Relaxed structures: Pm-3m BaSnO3(110) on I-42d CuInSe2(110)

2 cells of BaSnO3(110) on 1 of CuInSe2(110), with [1-11] along [1-11]; the film is strained by −0.4% and −0.8% in the plane and +0.5% along its normal. The learned potential PET-MAD placed the film on the substrate, for up to three pairs of terminations. DFT then relaxed up to 6 Å on each side of the interface, with the rest of the substrate held and the rest of the film rigid, and the same atoms of each slab alone.

The interface (14 Ba, 11 Cu, 11 In, 42 O, 22 Se and 14 Sn atoms), relaxed in r2SCAN+rVV10:
114
Lattice="7.1032 0 0 -2.3901 6.689 0 0 0 56" pbc="T T F"
Se 2.552 0.927 7.066
Se 4.715 4.078 7.233
In -1.908 6.515 7.937
Cu 2.667 3.074 7.954
Cu 3.309 0.126 9.175
Se 1.193 4.343 9.278
In 5.916 3.265 9.38
Se 5.732 0.689 9.51
Se 2.285 0.762 11.279
In 2.359 3.377 11.402
Cu 4.705 6.684 11.386
Se 4.801 4.273 11.536
Se 5.988 0.937 13.327
In 3.552 0 13.45
Cu -1.195 3.345 13.45
Se 1.099 4.08 13.574
Se 4.65 4.08 15.373
In 0 0 15.496
Cu 2.357 3.345 15.496
Se 2.436 0.937 15.62
Se 1.241 4.282 17.418
Cu 3.552 0 17.542
In -1.195 3.345 17.542
Se 5.845 0.735 17.665
Se 2.294 0.735 19.464
Cu 0 0 19.587
In 2.357 3.345 19.587
Se 4.793 4.282 19.711
Se 5.988 0.937 21.51
In 3.552 0 21.633
Cu -1.195 3.345 21.633
Se 1.099 4.08 21.757
Se 4.658 4.08 23.544
Cu 2.382 3.36 23.652
In -2.387 6.682 23.675
Se 2.422 0.974 23.794
Se 1.217 4.373 25.493
Cu 3.482 0.053 25.747
In -1.121 3.312 25.675
Se 5.82 0.735 25.837
Cu -1.908 6.599 27.171
Se 4.73 4.333 27.703
Se 2.467 0.977 27.756
In 2.029 3.664 27.847
O 0.241 2.879 28.902
O 2.221 5.599 28.901
Ba 4.922 1.667 29.893
O 0.036 0.068 30.241
Sn 1.241 1.742 30.216
O 2.7 3.217 30.166
Ba -0.008 5.128 30.225
Sn 3.568 5.084 30.266
O 2.469 0.837 31.587
O 4.868 4.217 31.569
O 0.141 2.57 31.725
O 2.429 5.838 31.747
Ba 0.07 0.065 33.146
Sn 3.625 0.06 33.118
O 4.801 1.731 33.094
Sn -1.118 3.394 33.112
Ba 2.441 3.382 33.138
O 0.033 5.086 33.135
O 2.438 0.891 34.58
O 0.065 2.564 34.58
O 4.795 4.236 34.58
O 2.421 5.908 34.58
O 0.073 0.055 36.045
Sn 1.251 1.728 36.045
Ba 4.803 1.728 36.045
O 2.43 3.4 36.045
Ba 0.056 5.072 36.045
Sn 3.608 5.072 36.045
O 2.438 0.891 37.509
O 0.065 2.564 37.509
O 4.795 4.236 37.509
O 2.421 5.908 37.509
Ba 0.073 0.055 38.974
Sn 3.625 0.055 38.974
O 4.803 1.728 38.974
Sn -1.122 3.4 38.974
Ba 2.43 3.4 38.974
O 0.056 5.072 38.974
O 2.438 0.891 40.438
O 0.065 2.564 40.438
O 4.795 4.236 40.438
O 2.421 5.908 40.438
O 0.073 0.055 41.903
Sn 1.251 1.728 41.903
Ba 4.803 1.728 41.903
O 2.43 3.4 41.903
Ba 0.056 5.072 41.903
Sn 3.608 5.072 41.903
O 2.438 0.891 43.367
O 0.065 2.564 43.367
O 4.795 4.236 43.367
O 2.421 5.908 43.367
Ba 0.095 0.039 44.795
Sn 3.628 0.053 44.841
O 4.79 1.737 44.841
Sn -1.118 3.397 44.841
Ba 2.451 3.383 44.795
O 0.043 5.081 44.841
O 0.174 2.486 46.12
O 2.531 5.83 46.12
O 2.546 0.814 46.462
O 4.903 4.158 46.462
Sn 1.201 1.765 47.692
Sn 3.558 5.109 47.692
O 2.677 3.226 47.81
O -2.07 6.571 47.81
Ba 4.913 1.65 47.929
Ba 0.166 4.994 47.929
O -0.024 2.622 48.942
O 2.333 5.967 48.942

The strained slab of Pm-3m BaSnO3(110) alone (14 Ba, 42 O and 14 Sn atoms), relaxed in r2SCAN+rVV10:
70
Lattice="7.1032 0 0 -2.3901 6.689 0 0 0 33.6" pbc="T T F"
O -0.038 2.645 6.835
O 2.318 5.99 6.835
Ba 4.882 1.681 7.833
Ba 0.135 5.026 7.832
O 2.636 3.263 7.983
O -2.111 6.608 7.983
Sn 1.174 1.792 8.086
Sn 3.53 5.136 8.086
O 2.514 0.847 9.319
O 4.871 4.191 9.319
O 0.144 2.517 9.655
O 2.501 5.862 9.655
Sn 3.601 0.081 10.928
O 4.767 1.762 10.939
Sn -1.145 3.426 10.928
O 0.021 5.107 10.94
Ba 0.071 0.066 10.972
Ba 2.427 3.411 10.972
O 2.415 0.917 12.405
O 0.041 2.59 12.405
O 4.771 4.262 12.405
O 2.398 5.934 12.405
O 0.05 0.081 13.869
Sn 1.228 1.754 13.869
Ba 4.78 1.754 13.869
O 2.406 3.426 13.869
Ba 0.033 5.098 13.869
Sn 3.584 5.098 13.869
O 2.415 0.917 15.334
O 0.041 2.59 15.334
O 4.771 4.262 15.334
O 2.398 5.934 15.334
Ba 0.05 0.081 16.798
Sn 3.601 0.081 16.798
O 4.78 1.754 16.798
Sn -1.145 3.426 16.798
Ba 2.406 3.426 16.798
O 0.033 5.098 16.798
O 2.415 0.917 18.263
O 0.041 2.59 18.263
O 4.771 4.262 18.263
O 2.398 5.934 18.263
O 0.05 0.081 19.728
Sn 1.228 1.754 19.728
Ba 4.78 1.754 19.728
O 2.406 3.426 19.728
Ba 0.033 5.098 19.728
Sn 3.584 5.098 19.728
O 2.415 0.917 21.192
O 0.041 2.59 21.192
O 4.771 4.262 21.192
O 2.398 5.934 21.192
Ba 0.071 0.065 22.62
Ba 2.428 3.409 22.62
Sn 3.605 0.079 22.665
O 4.766 1.763 22.666
Sn -1.142 3.423 22.665
O 0.02 5.107 22.666
O 0.151 2.512 23.944
O 2.507 5.856 23.944
O 2.523 0.84 24.287
O 4.88 4.184 24.287
Sn 1.177 1.79 25.517
Sn 3.534 5.135 25.517
O 2.653 3.252 25.635
O -2.093 6.596 25.635
Ba 4.889 1.676 25.753
Ba 0.142 5.02 25.753
O -0.047 2.648 26.766
O 2.31 5.992 26.766
